Relaxed structures from a DFT study of the reaction H* + H* → H2(g) (recombinative desorption) at the two atoms of one dimer (Si-H and Ge-H) on otherwise clean Si(001)-2×1

They can include metastable forms and reference structures, such as a clean host or a free molecule. Learned potentials proposed many of the starting structures, and made any amorphous part.

A slab (GeH34Si111), relaxed in r2SCAN+rVV10 with the first 64 atoms held:
146
Lattice="15.3748 0 0 0 15.3748 0 0 0 22.5" pbc="T T F"
H 1.922 0.789 6
H 5.766 0.789 6
H 9.609 0.789 6
H 13.453 0.789 6
H 1.922 3.055 6
H 5.766 3.055 6
H 9.609 3.055 6
H 13.453 3.055 6
H 1.922 4.633 6
H 5.766 4.633 6
H 9.609 4.633 6
H 13.453 4.633 6
H 1.922 6.899 6
H 5.766 6.899 6
H 9.609 6.899 6
H 13.453 6.899 6
H 1.922 8.476 6
H 5.766 8.476 6
H 9.609 8.476 6
H 13.453 8.476 6
H 1.922 10.742 6
H 5.766 10.742 6
H 9.609 10.742 6
H 13.453 10.742 6
H 1.922 12.32 6
H 5.766 12.32 6
H 9.609 12.32 6
H 13.453 12.32 6
H 1.922 14.586 6
H 5.766 14.586 6
H 9.609 14.586 6
H 13.453 14.586 6
Si 1.922 1.922 6.968
Si 5.766 1.922 6.968
Si 9.609 1.922 6.968
Si 13.453 1.922 6.968
Si 1.922 5.766 6.968
Si 5.766 5.766 6.968
Si 9.609 5.766 6.968
Si 13.453 5.766 6.968
Si 1.922 9.609 6.968
Si 5.766 9.609 6.968
Si 9.609 9.609 6.968
Si 13.453 9.609 6.968
Si 1.922 13.453 6.968
Si 5.766 13.453 6.968
Si 9.609 13.453 6.968
Si 13.453 13.453 6.968
Si 0 1.922 8.327
Si 3.844 1.922 8.327
Si 7.687 1.922 8.327
Si 11.531 1.922 8.327
Si 0 5.766 8.327
Si 3.844 5.766 8.327
Si 7.687 5.766 8.327
Si 11.531 5.766 8.327
Si 0 9.609 8.327
Si 3.844 9.609 8.327
Si 7.687 9.609 8.327
Si 11.531 9.609 8.327
Si 0 13.453 8.327
Si 3.844 13.453 8.327
Si 7.687 13.453 8.327
Si 11.531 13.453 8.327
Si 3.861 0 9.687
Si 7.623 0 9.682
Si 11.545 0 9.686
Si 15.311 0 9.681
Si 3.905 3.842 9.679
Si 7.673 3.842 9.686
Si 11.587 3.844 9.688
Si 15.355 3.843 9.685
Si 3.861 7.687 9.685
Si 7.632 7.687 9.68
Si 11.558 7.687 9.679
Si 15.311 7.687 9.683
Si 3.905 11.533 9.679
Si 7.673 11.533 9.686
Si 11.587 11.53 9.688
Si 15.355 11.532 9.685
Si 1.89 0 10.94
Si 9.575 0 10.942
Si 1.952 3.844 10.938
Si 1.891 7.687 10.94
Si 9.592 7.687 10.93
Si 1.952 11.532 10.938
Si 9.632 3.849 10.958
Si 9.632 11.527 10.958
Si 5.739 0 11.145
Si 13.425 0 11.14
Si 5.791 3.835 11.133
Si 13.479 3.845 11.142
Si 5.744 7.687 11.135
Si 13.429 7.687 11.146
Si 5.791 11.539 11.133
Si 13.479 11.53 11.142
Si 1.923 1.923 12.265
Si 9.608 1.918 12.275
Si 1.923 5.764 12.266
Si 9.643 5.778 12.265
Si 1.924 9.611 12.265
Si 9.644 9.596 12.264
Si 1.923 13.452 12.266
Si 9.608 13.457 12.277
Si 13.456 1.92 12.548
Si 5.756 5.758 12.532
Si 5.756 9.616 12.533
Si 13.456 13.455 12.548
Si 5.769 1.921 12.556
Si 13.448 5.761 12.554
Si 13.449 9.613 12.554
Si 5.769 13.453 12.555
Si 0.109 1.814 13.802
Si 7.795 1.802 13.819
Si 3.737 2.03 13.802
Si 11.43 2.015 13.805
Si 3.738 5.654 13.8
Si 11.416 5.689 13.796
Si 7.795 5.803 13.759
Si 0.106 5.87 13.798
Si 0.107 9.502 13.798
Si 7.795 9.572 13.758
Si 3.738 9.722 13.8
Si 11.416 9.686 13.795
Si 3.738 13.346 13.803
Si 11.431 13.36 13.806
Si 0.109 13.559 13.802
Si 7.794 13.573 13.82
Si 2.85 0 14.535
Si 10.537 0 14.547
Si 0.993 3.844 14.535
Si 8.725 3.808 14.536
Si 2.859 7.688 14.531
Si 0.993 11.528 14.535
Si 8.724 11.566 14.536
Si 8.446 7.687 15.016
Ge 10.888 7.687 15.014
Si 10.936 3.849 15.229
Si 10.935 11.526 15.228
Si 0.627 -0.001 15.262
Si 8.313 0 15.287
Si 3.217 3.842 15.263
Si 0.636 7.686 15.253
Si 3.218 11.533 15.264
H 7.862 7.687 16.387
H 11.395 7.688 16.463

A slab (GeH34Si111), relaxed in r2SCAN+rVV10 with the first 64 atoms held:
146
Lattice="15.3748 0 0 0 15.3748 0 0 0 25" pbc="T T F"
H 1.922 0.789 6
H 5.766 0.789 6
H 9.609 0.789 6
H 13.453 0.789 6
H 1.922 3.055 6
H 5.766 3.055 6
H 9.609 3.055 6
H 13.453 3.055 6
H 1.922 4.633 6
H 5.766 4.633 6
H 9.609 4.633 6
H 13.453 4.633 6
H 1.922 6.899 6
H 5.766 6.899 6
H 9.609 6.899 6
H 13.453 6.899 6
H 1.922 8.476 6
H 5.766 8.476 6
H 9.609 8.476 6
H 13.453 8.476 6
H 1.922 10.742 6
H 5.766 10.742 6
H 9.609 10.742 6
H 13.453 10.742 6
H 1.922 12.32 6
H 5.766 12.32 6
H 9.609 12.32 6
H 13.453 12.32 6
H 1.922 14.586 6
H 5.766 14.586 6
H 9.609 14.586 6
H 13.453 14.586 6
Si 1.922 1.922 6.968
Si 5.766 1.922 6.968
Si 9.609 1.922 6.968
Si 13.453 1.922 6.968
Si 1.922 5.766 6.968
Si 5.766 5.766 6.968
Si 9.609 5.766 6.968
Si 13.453 5.766 6.968
Si 1.922 9.609 6.968
Si 5.766 9.609 6.968
Si 9.609 9.609 6.968
Si 13.453 9.609 6.968
Si 1.922 13.453 6.968
Si 5.766 13.453 6.968
Si 9.609 13.453 6.968
Si 13.453 13.453 6.968
Si 0 1.922 8.327
Si 3.844 1.922 8.327
Si 7.687 1.922 8.327
Si 11.531 1.922 8.327
Si 0 5.766 8.327
Si 3.844 5.766 8.327
Si 7.687 5.766 8.327
Si 11.531 5.766 8.327
Si 0 9.609 8.327
Si 3.844 9.609 8.327
Si 7.687 9.609 8.327
Si 11.531 9.609 8.327
Si 0 13.453 8.327
Si 3.844 13.453 8.327
Si 7.687 13.453 8.327
Si 11.531 13.453 8.327
Si 3.862 0 9.687
Si 7.623 0 9.682
Si 11.546 0 9.686
Si 15.312 0 9.681
Si 3.904 3.842 9.679
Si 7.672 3.842 9.686
Si 11.588 3.844 9.688
Si 15.356 3.843 9.685
Si 3.86 7.687 9.685
Si 7.63 7.687 9.68
Si 11.558 7.687 9.68
Si 15.312 7.687 9.683
Si 3.904 11.533 9.679
Si 7.673 11.533 9.686
Si 11.588 11.53 9.689
Si 15.356 11.532 9.685
Si 1.892 0 10.94
Si 9.575 0 10.942
Si 1.951 3.842 10.94
Si 1.892 7.687 10.941
Si 9.59 7.688 10.929
Si 1.951 11.532 10.94
Si 9.632 3.848 10.956
Si 9.632 11.528 10.957
Si 5.74 0 11.145
Si 13.426 0 11.139
Si 5.791 3.835 11.133
Si 13.481 3.845 11.143
Si 5.743 7.687 11.136
Si 13.429 7.687 11.147
Si 5.791 11.539 11.133
Si 13.481 11.53 11.143
Si 1.924 1.921 12.268
Si 9.613 1.917 12.275
Si 1.921 5.764 12.267
Si 9.644 5.778 12.263
Si 1.921 9.61 12.267
Si 9.643 9.597 12.263
Si 1.924 13.453 12.269
Si 9.614 13.459 12.278
Si 13.459 1.919 12.547
Si 5.756 5.758 12.533
Si 5.755 9.616 12.533
Si 13.46 13.455 12.548
Si 5.769 1.922 12.555
Si 13.45 5.761 12.554
Si 13.45 9.613 12.555
Si 5.77 13.453 12.555
Si 0.11 1.812 13.805
Si 7.797 1.801 13.816
Si 3.737 2.029 13.804
Si 11.434 2.012 13.805
Si 3.737 5.654 13.801
Si 11.416 5.691 13.795
Si 7.795 5.802 13.758
Si 0.106 5.87 13.802
Si 0.106 9.502 13.801
Si 7.795 9.573 13.758
Si 3.737 9.721 13.801
Si 11.415 9.685 13.794
Si 3.739 13.346 13.805
Si 11.436 13.363 13.807
Si 0.112 13.562 13.805
Si 7.796 13.575 13.818
Si 2.853 0 14.544
Si 0.995 3.843 14.535
Si 8.732 3.808 14.531
Si 2.857 7.687 14.533
Si 0.995 11.529 14.537
Si 8.729 11.567 14.533
Si 10.539 0 14.551
Si 8.444 7.687 15.015
Ge 10.886 7.688 15.015
Si 10.943 3.848 15.226
Si 10.94 11.526 15.225
Si 0.628 0 15.269
Si 8.31 0.001 15.286
Si 3.218 3.842 15.265
Si 0.634 7.686 15.258
Si 3.219 11.532 15.265
H 7.853 7.687 16.383
H 11.392 7.688 16.464

A slab (GeH34Si111), relaxed in r2SCAN+rVV10 with the first 64 atoms held:
146
Lattice="15.3748 0 0 0 15.3748 0 0 0 22.5" pbc="T T F"
H 1.922 0.789 6
H 5.766 0.789 6
H 9.609 0.789 6
H 13.453 0.789 6
H 1.922 3.055 6
H 5.766 3.055 6
H 9.609 3.055 6
H 13.453 3.055 6
H 1.922 4.633 6
H 5.766 4.633 6
H 9.609 4.633 6
H 13.453 4.633 6
H 1.922 6.899 6
H 5.766 6.899 6
H 9.609 6.899 6
H 13.453 6.899 6
H 1.922 8.476 6
H 5.766 8.476 6
H 9.609 8.476 6
H 13.453 8.476 6
H 1.922 10.742 6
H 5.766 10.742 6
H 9.609 10.742 6
H 13.453 10.742 6
H 1.922 12.32 6
H 5.766 12.32 6
H 9.609 12.32 6
H 13.453 12.32 6
H 1.922 14.586 6
H 5.766 14.586 6
H 9.609 14.586 6
H 13.453 14.586 6
Si 1.922 1.922 6.968
Si 5.766 1.922 6.968
Si 9.609 1.922 6.968
Si 13.453 1.922 6.968
Si 1.922 5.766 6.968
Si 5.766 5.766 6.968
Si 9.609 5.766 6.968
Si 13.453 5.766 6.968
Si 1.922 9.609 6.968
Si 5.766 9.609 6.968
Si 9.609 9.609 6.968
Si 13.453 9.609 6.968
Si 1.922 13.453 6.968
Si 5.766 13.453 6.968
Si 9.609 13.453 6.968
Si 13.453 13.453 6.968
Si 0 1.922 8.327
Si 3.844 1.922 8.327
Si 7.687 1.922 8.327
Si 11.531 1.922 8.327
Si 0 5.766 8.327
Si 3.844 5.766 8.327
Si 7.687 5.766 8.327
Si 11.531 5.766 8.327
Si 0 9.609 8.327
Si 3.844 9.609 8.327
Si 7.687 9.609 8.327
Si 11.531 9.609 8.327
Si 0 13.453 8.327
Si 3.844 13.453 8.327
Si 7.687 13.453 8.327
Si 11.531 13.453 8.327
Si 3.909 0 9.681
Si 7.673 0 9.686
Si 11.596 0 9.682
Si 15.358 0 9.687
Si 3.863 3.843 9.685
Si 7.63 3.844 9.687
Si 11.544 3.842 9.687
Si 15.314 3.841 9.679
Si 3.907 7.687 9.681
Si 7.661 7.687 9.679
Si 11.588 7.687 9.679
Si 15.358 7.687 9.685
Si 3.863 11.532 9.685
Si 7.629 11.531 9.687
Si 11.544 11.532 9.687
Si 15.314 11.533 9.679
Si 1.955 0 10.94
Si 9.644 0 10.942
Si 1.893 3.843 10.938
Si 1.953 7.688 10.94
Si 9.63 7.688 10.928
Si 1.892 11.532 10.938
Si 9.583 3.848 10.958
Si 9.582 11.526 10.958
Si 5.794 0 11.141
Si 13.48 0 11.145
Si 5.739 3.844 11.143
Si 13.427 3.835 11.133
Si 5.788 7.687 11.143
Si 13.475 7.688 11.136
Si 5.739 11.53 11.143
Si 13.427 11.54 11.133
Si 1.919 1.922 12.267
Si 9.611 1.918 12.278
Si 1.921 5.764 12.265
Si 9.577 5.78 12.263
Si 1.921 9.611 12.266
Si 9.577 9.595 12.263
Si 1.919 13.453 12.266
Si 9.611 13.457 12.277
Si 5.763 1.921 12.55
Si 13.466 5.758 12.533
Si 13.465 9.617 12.533
Si 13.45 1.921 12.555
Si 5.771 5.763 12.552
Si 5.771 9.612 12.551
Si 5.763 13.454 12.55
Si 13.45 13.454 12.556
Si 3.735 1.815 13.802
Si 11.426 1.797 13.821
Si 0.106 2.028 13.805
Si 7.787 2.019 13.808
Si 0.108 5.653 13.802
Si 7.803 5.711 13.797
Si 11.424 5.785 13.752
Si 3.739 5.872 13.797
Si 3.74 9.504 13.797
Si 11.423 9.591 13.753
Si 0.107 9.72 13.802
Si 7.802 9.664 13.798
Si 0.107 13.345 13.804
Si 7.788 13.355 13.807
Si 3.734 13.561 13.802
Si 11.425 13.579 13.82
Si 0.99 -0.001 14.541
Si 8.681 0 14.549
Si 2.851 3.845 14.535
Si 10.495 3.799 14.536
Si 0.987 7.687 14.531
Si 2.852 11.53 14.534
Si 10.493 11.577 14.536
Si 8.301 7.687 14.985
Ge 10.74 7.688 15.048
Si 8.283 3.859 15.227
Si 8.282 11.515 15.228
Si 3.214 0.001 15.262
Si 10.906 0 15.289
Si 0.627 3.842 15.265
Si 3.21 7.688 15.251
Si 0.628 11.532 15.265
H 7.792 7.687 16.387
H 11.344 7.688 16.458

A slab (GeH34Si111), relaxed in r2SCAN+rVV10 with the first 64 atoms held:
146
Lattice="15.3748 0 0 0 15.3748 0 0 0 25" pbc="T T F"
H 1.922 0.789 6
H 5.766 0.789 6
H 9.609 0.789 6
H 13.453 0.789 6
H 1.922 3.055 6
H 5.766 3.055 6
H 9.609 3.055 6
H 13.453 3.055 6
H 1.922 4.633 6
H 5.766 4.633 6
H 9.609 4.633 6
H 13.453 4.633 6
H 1.922 6.899 6
H 5.766 6.899 6
H 9.609 6.899 6
H 13.453 6.899 6
H 1.922 8.476 6
H 5.766 8.476 6
H 9.609 8.476 6
H 13.453 8.476 6
H 1.922 10.742 6
H 5.766 10.742 6
H 9.609 10.742 6
H 13.453 10.742 6
H 1.922 12.32 6
H 5.766 12.32 6
H 9.609 12.32 6
H 13.453 12.32 6
H 1.922 14.586 6
H 5.766 14.586 6
H 9.609 14.586 6
H 13.453 14.586 6
Si 1.922 1.922 6.968
Si 5.766 1.922 6.968
Si 9.609 1.922 6.968
Si 13.453 1.922 6.968
Si 1.922 5.766 6.968
Si 5.766 5.766 6.968
Si 9.609 5.766 6.968
Si 13.453 5.766 6.968
Si 1.922 9.609 6.968
Si 5.766 9.609 6.968
Si 9.609 9.609 6.968
Si 13.453 9.609 6.968
Si 1.922 13.453 6.968
Si 5.766 13.453 6.968
Si 9.609 13.453 6.968
Si 13.453 13.453 6.968
Si 0 1.922 8.327
Si 3.844 1.922 8.327
Si 7.687 1.922 8.327
Si 11.531 1.922 8.327
Si 0 5.766 8.327
Si 3.844 5.766 8.327
Si 7.687 5.766 8.327
Si 11.531 5.766 8.327
Si 0 9.609 8.327
Si 3.844 9.609 8.327
Si 7.687 9.609 8.327
Si 11.531 9.609 8.327
Si 0 13.453 8.327
Si 3.844 13.453 8.327
Si 7.687 13.453 8.327
Si 11.531 13.453 8.327
Si 3.908 0 9.681
Si 7.674 0 9.685
Si 11.597 0 9.682
Si 15.359 0 9.687
Si 3.862 3.843 9.685
Si 7.63 3.844 9.687
Si 11.545 3.842 9.687
Si 15.314 3.841 9.68
Si 3.907 7.687 9.681
Si 7.662 7.687 9.679
Si 11.59 7.687 9.679
Si 15.358 7.687 9.686
Si 3.862 11.532 9.685
Si 7.63 11.531 9.687
Si 11.545 11.532 9.687
Si 15.314 11.533 9.679
Si 1.955 0 10.94
Si 9.645 0 10.941
Si 1.892 3.843 10.939
Si 1.953 7.687 10.941
Si 9.63 7.687 10.928
Si 1.892 11.532 10.939
Si 9.583 3.848 10.958
Si 9.583 11.526 10.958
Si 5.795 0 11.14
Si 13.481 0 11.146
Si 5.739 3.845 11.142
Si 13.427 3.835 11.135
Si 5.789 7.688 11.143
Si 13.476 7.688 11.136
Si 5.739 11.53 11.142
Si 13.427 11.54 11.134
Si 1.923 1.922 12.268
Si 9.611 1.917 12.278
Si 1.923 5.764 12.266
Si 9.577 5.78 12.262
Si 1.923 9.611 12.267
Si 9.577 9.595 12.263
Si 1.922 13.453 12.267
Si 9.611 13.457 12.277
Si 5.763 1.92 12.547
Si 13.466 5.758 12.535
Si 13.465 9.617 12.534
Si 5.763 13.454 12.548
Si 13.45 1.921 12.558
Si 5.771 5.763 12.551
Si 5.771 9.612 12.551
Si 13.45 13.454 12.558
Si 3.738 1.817 13.805
Si 11.424 1.795 13.822
Si 0.108 2.029 13.804
Si 7.787 2.018 13.806
Si 0.109 5.653 13.802
Si 7.803 5.712 13.797
Si 11.423 5.783 13.752
Si 3.74 5.872 13.799
Si 3.741 9.504 13.799
Si 11.423 9.592 13.753
Si 0.109 9.721 13.802
Si 7.803 9.663 13.798
Si 0.108 13.345 13.804
Si 7.788 13.355 13.806
Si 3.737 13.561 13.804
Si 11.424 13.58 13.821
Si 0.996 0 14.537
Si 2.854 3.847 14.539
Si 10.49 3.798 14.533
Si 0.989 7.687 14.531
Si 2.853 11.531 14.537
Si 10.491 11.577 14.534
Si 8.677 -0.001 14.552
Si 8.302 7.687 14.986
Ge 10.741 7.687 15.048
Si 8.279 3.858 15.225
Si 8.28 11.515 15.228
Si 3.219 0.001 15.263
Si 10.903 0 15.292
Si 0.629 3.842 15.266
Si 3.211 7.689 15.253
Si 0.629 11.533 15.266
H 7.795 7.686 16.389
H 11.347 7.688 16.457
